Relaxed point defects in Mg2Sn2AsP3 (C2)

Each is one defect in a periodic cell, named by the atoms that it adds and removes. Nearby atoms may have rearranged, and its site needn't be the most stable one. Unless it was free, the lattice is the bulk crystal's, which may come from another functional.

Co in place of one Sn atom (As6CoMg12P18Sn11, charge +3), relaxed in r2SCAN+rVV10:
48
Lattice="3.795 -8.8666 5.2883 3.795 8.8666 5.2883 -5.3907 0 10.6078" pbc="T T T"
P 1.304 4.23 3.721
P 1.314 -1.566 3.937
Mg -0.597 -0.167 4.726
As 3.356 -5.077 5.899
Mg 1.754 2.878 5.929
Mg 1.738 -2.881 6.053
P -0.167 1.408 6.635
P 2.622 -6.785 7.299
Sn 4.387 -0.062 7.302
Sn 4.442 5.772 7.32
Co 4.667 -6.062 7.529
P 2.412 4.378 7.871
P 2.472 -1.508 7.997
Sn 0.473 -5.827 8.528
Sn 0.471 -0.08 8.59
Sn 0.463 5.818 8.574
P -1.435 -1.563 9.265
P 4.978 1.361 9.276
Mg 3.213 -2.969 9.914
Mg 3.051 2.93 9.863
Mg -3.293 0.021 9.957
As 1.046 7.392 10.543
As 1.177 -4.426 10.573
As 0.993 1.48 10.599
Mg 5.644 -0.07 11.247
Mg -0.904 -2.985 11.298
Mg -0.994 3.029 11.297
P 3.702 -1.52 11.943
P 3.592 4.444 11.851
P -2.755 -4.538 12.093
P -3.012 1.545 12.105
Sn 1.672 -6.007 12.572
Sn 1.74 -0.045 12.561
Sn 1.665 5.899 12.581
P -0.248 -1.467 13.21
P -0.232 -7.478 13.28
P -0.215 4.378 13.28
Sn -2.167 -0.017 13.944
Sn -2.138 5.856 13.882
Sn -2.21 -6.119 13.981
P 2.278 -4.509 14.506
P 2.451 1.442 14.478
Mg 0.552 -2.805 15.151
Mg 0.544 2.965 15.262
As -1.525 1.507 15.919
As -1.503 7.342 15.941
Mg 2.838 0.018 16.556
P 0.933 -1.532 17.262

Co in place of one Sn atom (As6CoMg12P18Sn11, charge -3, atomic moments summing to 1.8 μB), relaxed in r2SCAN+rVV10:
48
Lattice="3.795 -8.8666 5.2883 3.795 8.8666 5.2883 -5.3907 0 10.6078" pbc="T T T"
P 1.262 -1.542 3.973
Mg -0.671 0.06 4.492
As 3.764 1.429 5.261
As 3.897 -4.638 5.53
Mg 1.9 -3.055 5.944
Mg 1.761 3.003 5.903
P -0.14 1.432 6.622
Sn 4.422 -0.06 7.297
Sn 4.421 5.865 7.3
Co 4.509 -5.965 7.436
P 2.682 -7.272 7.854
P 2.444 -1.513 7.931
P 2.449 4.401 7.941
Sn 0.605 -6.109 8.549
Sn 0.477 -0.071 8.562
Sn 0.471 5.842 8.574
P 4.965 -4.54 9.154
P -1.472 -1.534 9.236
P 5.054 1.437 9.236
P -1.474 4.382 9.259
Mg 3.161 -2.994 9.897
Mg 3.13 2.945 9.92
Mg -3.35 0.054 9.964
As 1.082 -4.463 10.559
As 1.068 1.463 10.601
As 1.119 7.383 10.58
Mg -0.928 -2.969 11.278
Mg 5.63 0.085 11.343
Mg -1.057 2.883 11.314
P 3.68 -1.509 11.918
P -3.046 1.501 11.975
P 3.694 4.363 11.953
Sn 1.7 -5.972 12.588
Sn 1.709 -0.087 12.617
Sn 1.728 5.81 12.581
P -0.265 -7.407 13.238
P -0.281 4.419 13.214
P -0.24 -1.536 13.262
Sn -2.24 -0.031 13.755
Sn -2.179 -5.873 13.986
Sn -2.303 5.799 13.95
P 2.313 1.437 14.536
Mg 0.381 2.953 15.182
Mg 0.311 -3.025 15.257
As -1.58 7.393 15.894
Mg 2.863 -0.001 16.563
P 0.941 4.375 17.214
P 0.972 -1.545 17.252

Co in place of one Sn atom (As6CoMg12P18Sn11, charge -2, atomic moments summing to 2.5 μB), relaxed in r2SCAN+rVV10:
48
Lattice="3.795 -8.8666 5.2883 3.795 8.8666 5.2883 -5.3907 0 10.6078" pbc="T T T"
P 1.26 -1.545 3.97
Mg -0.669 0.031 4.54
As 3.775 1.446 5.276
As 3.885 -4.596 5.47
Mg 1.752 3.005 5.881
Mg 1.889 -3.021 5.958
P -0.106 -4.477 6.65
P -0.137 1.436 6.628
Co 4.428 -6.017 7.341
Sn 4.427 -0.059 7.3
Sn 4.414 5.856 7.301
P 2.601 -7.312 7.909
P 2.453 -1.502 7.944
P 2.442 4.394 7.925
Sn 0.564 -6.047 8.544
Sn 0.48 -0.061 8.57
Sn 0.475 5.842 8.572
P 4.974 -4.586 9.075
P 5.051 1.433 9.245
P -1.469 -1.519 9.252
P -1.471 4.39 9.263
Mg 3.177 -3.019 9.875
Mg 3.122 2.95 9.91
Mg -3.362 0.059 9.971
As 1.089 -4.461 10.571
As 1.074 1.465 10.602
As 1.116 7.371 10.585
Mg -0.925 -2.963 11.287
Mg 5.623 0.056 11.336
Mg -1.027 2.901 11.313
P 3.676 -1.528 11.906
P -3.003 1.502 12.003
Sn 1.706 -5.972 12.602
Sn 1.725 -0.079 12.607
Sn 1.723 5.828 12.601
P -0.264 -7.406 13.243
P -0.268 4.413 13.228
P -0.241 -1.512 13.259
Sn -2.235 -0.032 13.804
Sn -2.29 5.788 13.933
Sn -2.187 -5.905 13.975
P 2.34 1.436 14.536
Mg 0.339 -2.995 15.244
Mg 0.406 2.952 15.196
As -1.586 7.377 15.889
Mg 2.872 -0.006 16.569
P 0.953 4.37 17.243
P 0.973 -1.542 17.255

Co in place of one Sn atom (As6CoMg12P18Sn11, atomic moments summing to 0.9 μB), loosely relaxed in r2SCAN+rVV10:
48
Lattice="3.795 -8.8666 5.2883 3.795 8.8666 5.2883 -5.3907 0 10.6078" pbc="T T T"
P 1.221 4.193 3.744
P 1.289 -1.565 3.977
Mg -0.602 0.059 4.528
As 3.791 7.338 5.289
As 3.861 -4.744 5.569
Mg 1.746 2.966 5.936
Mg 1.855 -3.015 6.013
P -0.152 1.416 6.648
Sn 4.406 -0.067 7.291
Sn 4.4 5.833 7.316
Co 4.456 -5.988 7.371
P 2.712 -7.243 7.802
P 2.414 4.392 7.93
P 2.473 -1.528 7.97
Sn 0.599 -5.973 8.519
Sn 0.481 -0.087 8.584
Sn 0.47 5.856 8.59
P 4.993 1.415 9.243
P -1.473 -1.526 9.262
Mg 3.204 -3.029 9.9
Mg -3.402 0.032 9.949
Mg 3.052 2.934 9.908
As 1.118 -4.447 10.572
As 0.992 1.457 10.619
As 1.135 7.419 10.557
Mg -0.926 -2.966 11.296
Mg 5.623 0.038 11.286
Mg -1.071 2.963 11.3
P 3.68 -1.518 11.922
P 3.664 4.396 11.911
P -3.123 1.561 12.012
Sn 1.686 -5.989 12.591
Sn 1.702 -0.085 12.597
Sn 1.713 5.869 12.58
P -0.271 -7.436 13.24
P -0.235 4.389 13.229
P -0.291 -1.497 13.273
Sn -2.251 0.014 13.863
Sn -2.234 5.78 13.902
Sn -2.221 -5.997 13.969
P 2.285 -4.467 14.523
P 2.424 1.429 14.494
Mg 0.491 2.955 15.208
Mg 0.327 -3 15.261
As -1.575 1.495 15.898
Mg 2.868 -0.015 16.552
P 0.95 -1.558 17.254
P 0.966 4.364 17.3

Co in place of one Sn atom (As6CoMg12P18Sn11, charge +2, atomic moments summing to 0.7 μB), relaxed in r2SCAN+rVV10:
48
Lattice="3.795 -8.8666 5.2883 3.795 8.8666 5.2883 -5.3907 0 10.6078" pbc="T T T"
P 1.283 -1.576 3.958
Mg -0.605 0.01 4.563
As 3.906 -4.704 5.61
Mg 1.71 2.928 5.903
Mg 1.854 -2.952 6.027
P -0.168 1.406 6.646
Co 4.453 -6.033 7.332
Sn 4.415 -0.018 7.314
Sn 4.408 5.808 7.301
P 2.724 -7.184 7.876
P 2.396 4.388 7.87
P 2.496 -1.492 7.975
Sn 0.554 -5.929 8.533
Sn 0.487 -0.075 8.588
Sn 0.466 5.854 8.579
P 4.991 -4.695 8.913
P -1.444 -1.546 9.255
P 5.012 1.44 9.292
Mg 3.189 -2.975 9.907
Mg -3.37 -0.002 9.922
Mg 3.049 2.961 9.871
As 1.15 -4.436 10.573
As 1.009 1.473 10.604
As 1.125 7.406 10.551
Mg -0.918 -2.968 11.29
Mg 5.656 0.027 11.306
Mg -1.031 2.983 11.254
P 3.699 -1.494 11.936
P 3.691 4.403 11.882
P -2.803 -4.508 12.032
P -3.099 1.57 12.047
Sn 1.689 -5.986 12.59
Sn 1.714 -0.055 12.586
Sn 1.729 5.879 12.567
P -0.284 -1.472 13.233
P -0.221 4.379 13.212
P -0.255 -7.43 13.267
Sn -2.202 5.807 13.823
Sn -2.237 -0.009 13.901
Sn -2.201 -6.003 13.982
P 2.273 -4.453 14.509
P 2.425 1.436 14.499
Mg 0.366 -2.922 15.213
Mg 0.508 2.976 15.213
As -1.567 1.525 15.887
As -1.592 7.318 15.884
Mg 2.883 0.009 16.556
P 0.94 -1.513 17.227

C in place of one P atom (As6CMg12P17Sn12, charge +1), loosely relaxed in r2SCAN+rVV10:
48
Lattice="3.795 -8.8666 5.2883 3.795 8.8666 5.2883 -5.3907 0 10.6078" pbc="T T T"
P 1.957 3.513 3.522
P 1.277 -1.389 3.889
Mg -0.684 0.012 4.606
As 3.696 7.298 5.238
As 3.909 1.476 5.465
Mg 1.793 -2.881 5.903
Mg 1.82 2.869 6.04
P -0.161 1.423 6.66
Sn 4.274 -6.201 6.966
Sn 4.401 5.899 7.314
Sn 4.481 -0.14 7.356
P 2.378 -7.5 7.892
P 2.464 -1.525 7.939
P 2.399 4.469 7.905
Sn 0.476 -5.981 8.518
Sn 0.508 -0.034 8.606
Sn 0.421 5.841 8.645
P -1.369 -1.6 9.217
P 4.974 1.43 9.258
Mg -3.482 -0.336 9.535
Mg 3.001 2.949 9.857
Mg 2.872 -2.858 9.997
As 1.068 -4.522 10.598
As 0.899 1.561 10.621
As 1.102 7.406 10.596
Mg 5.472 -0.064 11.231
Mg -0.916 -2.93 11.336
Mg -1.266 2.917 11.475
P 3.742 4.372 11.84
P 3.559 -1.541 11.984
Sn 1.826 5.829 12.514
Sn 1.705 -5.984 12.647
Sn 1.631 0.005 12.581
C -2.843 2.218 12.889
P -0.41 -1.301 13.216
P -0.051 4.362 13.187
P -0.297 -7.385 13.262
Sn -2.062 5.69 13.791
Sn -2.297 -5.959 13.868
Sn -2.287 0.306 13.916
P 2.358 1.428 14.529
P 2.254 -4.486 14.599
Mg 0.369 -2.844 15.104
Mg 0.472 2.974 15.224
As -1.607 -4.408 15.815
Mg 2.864 0.001 16.57
P 0.998 -1.602 17.244
P 0.938 4.431 17.242

C in place of one P atom (As6CMg12P17Sn12, charge +3), loosely relaxed in r2SCAN+rVV10:
48
Lattice="3.795 -8.8666 5.2883 3.795 8.8666 5.2883 -5.3907 0 10.6078" pbc="T T T"
P 1.249 -1.596 3.937
P 1.298 4.496 4.002
Mg -0.781 -0.247 4.238
P -0.517 2.181 5.326
As 3.763 -4.602 5.448
Mg 1.747 -3.042 5.95
Mg 1.979 2.949 5.882
Sn 4.509 -0.096 7.304
Sn 4.375 5.723 7.339
Sn 4.345 -6.046 7.546
P 2.534 -1.579 7.871
P 2.395 4.3 7.962
Sn 0.463 5.759 8.604
Sn 0.586 -5.92 8.701
C 2.694 -6.716 8.998
Sn 0.677 -0.482 8.987
P -1.547 -1.458 9.094
P -1.456 4.248 9.162
P 5.065 1.387 9.255
Mg -3.337 0.163 9.927
Mg 3.101 2.838 9.91
Mg 3.092 -2.966 9.969
As 0.805 -4.093 10.531
As 1.106 7.289 10.602
As 1.051 1.395 10.667
Mg 5.564 -0.364 10.93
Mg -1.236 -2.764 11.314
Mg -1.033 2.887 11.281
P 3.725 4.242 11.922
P 3.674 -1.54 12.014
P -2.928 1.395 12.099
Sn 1.478 -5.745 12.376
Sn 1.767 5.696 12.55
Sn 1.74 -0.086 12.717
P -0.226 -7.391 13.187
P -0.207 4.304 13.223
P -0.224 -1.576 13.302
Sn -2.18 -6.003 13.936
Sn -2.169 -0.137 13.948
Sn -2.081 5.849 13.894
P 2.478 1.412 14.59
Mg 0.53 2.915 15.212
Mg 0.41 -3.108 15.252
As -1.488 1.401 15.903
As -1.396 7.324 15.929
Mg 2.895 -0.068 16.596
P 1.002 -1.605 17.23
P 0.922 4.317 17.297

C in place of one P atom (As6CMg12P17Sn12, atomic moments summing to 0.5 μB), loosely relaxed in r2SCAN+rVV10:
48
Lattice="3.795 -8.8666 5.2883 3.795 8.8666 5.2883 -5.3907 0 10.6078" pbc="T T T"
C 0.236 1.044 2.188
P 1.281 -1.722 4.01
Mg -0.391 0.119 4.181
As 3.816 -4.397 5.326
Mg 1.723 2.925 5.929
Mg 1.766 -2.968 6.075
P -0.234 1.403 6.498
Sn 4.397 5.748 7.32
Sn 4.426 -0.003 7.379
Sn 3.519 -5.744 7.51
P 2.39 4.354 7.925
P 2.447 -1.443 7.998
Sn 0.629 -5.807 8.528
Sn 0.419 -0.031 8.507
Sn 0.5 5.898 8.589
P -1.483 -1.547 9.208
P -1.448 4.378 9.233
P 4.862 -4.455 9.256
P 5.055 1.455 9.401
Mg -3.416 -0.077 9.847
Mg 2.989 2.931 9.943
Mg 3.16 -2.763 10.058
As 1.228 7.522 10.477
As 1.088 -4.306 10.62
As 0.84 1.499 10.614
Mg -0.971 -2.919 11.304
Mg -1.355 2.864 11.314
Mg 6.078 0.198 11.493
P 3.564 4.445 11.906
P 3.892 -1.284 11.996
P -3.457 1.091 12.242
Sn 1.689 -5.922 12.545
Sn 1.618 5.899 12.507
Sn 1.782 0.019 12.585
P -0.359 4.366 13.142
P -0.257 -7.367 13.273
P -0.117 -1.539 13.267
Sn -2.238 -5.932 13.938
Sn -2.318 5.778 13.855
Sn -2.165 -0.28 13.972
P 2.464 1.534 14.503
Mg 0.446 2.968 15.132
Mg 0.49 -2.928 15.273
As -1.581 1.449 15.882
As -1.571 7.223 15.867
Mg 2.939 0.055 16.542
P 0.953 4.342 17.227
P 0.984 -1.456 17.283

C in place of one P atom (As6CMg12P17Sn12, charge +2, atomic moments summing to 0.5 μB), loosely relaxed in r2SCAN+rVV10:
48
Lattice="3.795 -8.8666 5.2883 3.795 8.8666 5.2883 -5.3907 0 10.6078" pbc="T T T"
P 2.016 3.495 3.539
P 1.26 -1.413 3.888
Mg -0.692 0.013 4.614
As 3.687 7.299 5.239
Mg 1.789 -2.876 5.912
Mg 1.793 2.854 6.061
P -0.173 1.408 6.666
Sn 4.267 -6.213 6.967
Sn 4.378 5.884 7.304
Sn 4.471 -0.115 7.356
P 2.386 -7.509 7.892
P 2.467 -1.513 7.928
P 2.386 4.454 7.907
Sn 0.478 -5.969 8.511
Sn 0.505 -0.039 8.613
Sn 0.406 5.835 8.644
P -1.363 -1.61 9.224
P 4.961 1.43 9.269
Mg -3.477 -0.348 9.535
Mg 2.987 2.945 9.862
Mg 2.859 -2.833 10.001
As 1.073 -4.522 10.592
As 0.894 1.559 10.62
As 1.102 7.397 10.587
Mg 5.455 -0.075 11.232
Mg -0.91 -2.942 11.34
Mg -1.253 2.919 11.462
P 3.749 4.369 11.829
P 3.546 -1.539 11.996
Sn 1.837 5.839 12.514
Sn 1.703 -5.978 12.645
Sn 1.623 0.012 12.58
C -2.825 2.234 12.896
P -0.426 -1.291 13.215
P -0.04 4.367 13.177
P -0.291 -7.379 13.281
Sn -2.044 5.714 13.78
Sn -2.314 -5.979 13.872
Sn -2.323 0.28 13.893
P 2.379 1.418 14.53
P 2.241 -4.486 14.6
Mg 0.371 -2.823 15.103
Mg 0.516 3.004 15.211
As -1.582 -4.425 15.823
As -1.447 1.488 16.018
Mg 2.875 0.018 16.589
P 0.997 -1.58 17.235
P 0.937 4.429 17.265

C in place of one P atom (As12CMg24P35Sn24, charge -1), relaxed in r2SCAN+rVV10:
96
Lattice="1.0996 8.8666 10.5922 -1.0996 8.8666 -10.5922 -12.9807 5.9111 0.0312" pbc="T T T"
Mg -3.017 9.083 -9.601
C -2.448 10.371 -7.941
P -8.934 13.252 -7.916
Sn -4.144 11.582 -7.392
Sn -10.918 14.697 -7.299
P -6.243 10.305 -6.67
P -12.912 13.304 -6.62
Mg -1.874 9.083 -6.283
Mg -8.182 11.799 -5.979
As -3.803 13.218 -5.352
As -3.744 7.424 -5.33
As -10.258 10.354 -5.283
As -10.309 16.231 -5.275
Mg -5.804 8.859 -4.623
Mg -12.321 11.842 -4.614
Mg -5.785 14.741 -4.618
Mg -12.336 17.74 -4.581
P -1.271 10.266 -4.023
P -1.233 4.382 -3.936
P -7.735 7.339 -3.932
P -7.724 13.245 -3.925
Sn -3.169 5.879 -3.315
Sn -9.677 8.812 -3.263
Sn -3.17 11.761 -3.308
Sn -9.68 14.701 -3.271
P -5.135 10.309 -2.638
P -11.638 13.249 -2.616
P -5.138 16.209 -2.641
P -11.652 19.193 -2.603
Sn -0.628 8.804 -2.067
Sn -0.626 2.901 -1.98
Sn -7.1 5.851 -1.991
Sn -7.09 11.756 -1.99
Sn -0.625 14.744 -1.976
Sn -7.098 17.66 -1.994
P -2.555 7.343 -1.355
P -2.557 13.247 -1.355
P -9.037 10.292 -1.32
P -9.049 16.2 -1.333
Mg -4.443 2.969 -0.678
Mg -4.486 8.852 -0.665
Mg -10.965 17.73 -0.653
Mg -10.975 5.91 -0.641
Mg -10.987 11.783 -0.638
Mg -4.437 14.804 -0.648
As -6.512 7.356 0.047
As -0.015 10.321 -0.031
As -6.47 13.29 0.022
As -0.047 16.289 0.039
As -6.47 19.19 0.01
As 0.008 4.354 0.068
Mg -2.009 5.889 0.67
Mg -8.581 8.827 0.724
Mg -2.029 11.817 0.683
Mg -8.51 14.766 0.705
Mg -8.5 20.68 0.698
P -3.882 4.339 1.383
P -10.528 7.342 1.414
P -3.939 10.285 1.378
P -10.427 13.239 1.374
P -3.856 16.261 1.361
P -10.428 19.171 1.378
Sn -5.839 5.793 2.034
Sn -5.891 11.75 2.032
Sn -12.374 14.708 2.021
Sn -5.841 17.666 2.035
Sn -12.375 20.642 2.042
Sn -12.63 8.621 2.132
P -1.349 13.264 2.65
P -1.345 7.349 2.653
P -7.856 10.297 2.662
P -7.825 16.229 2.66
Sn -3.302 8.791 3.317
Sn -9.856 11.701 3.3
Sn -3.303 14.731 3.292
Sn -9.784 17.679 3.307
P -5.252 7.327 3.962
P -11.805 10.246 3.953
P -5.251 13.258 3.954
P -11.733 16.208 3.958
Mg -0.691 5.89 4.637
Mg -7.177 8.846 4.63
Mg -0.671 11.821 4.619
Mg -7.181 14.765 4.628
As -2.685 10.324 5.335
As -9.208 13.255 5.297
Mg -4.718 11.823 5.99
Mg -11.208 14.776 6.006
P -0.147 7.345 6.662
P -6.636 10.29 6.663
Sn -8.586 11.755 7.325
Sn -2.071 8.809 7.372
P -4.029 13.29 7.937
P -10.538 16.234 7.97
P -1.424 10.273 9.327
P -7.949 13.251 9.257
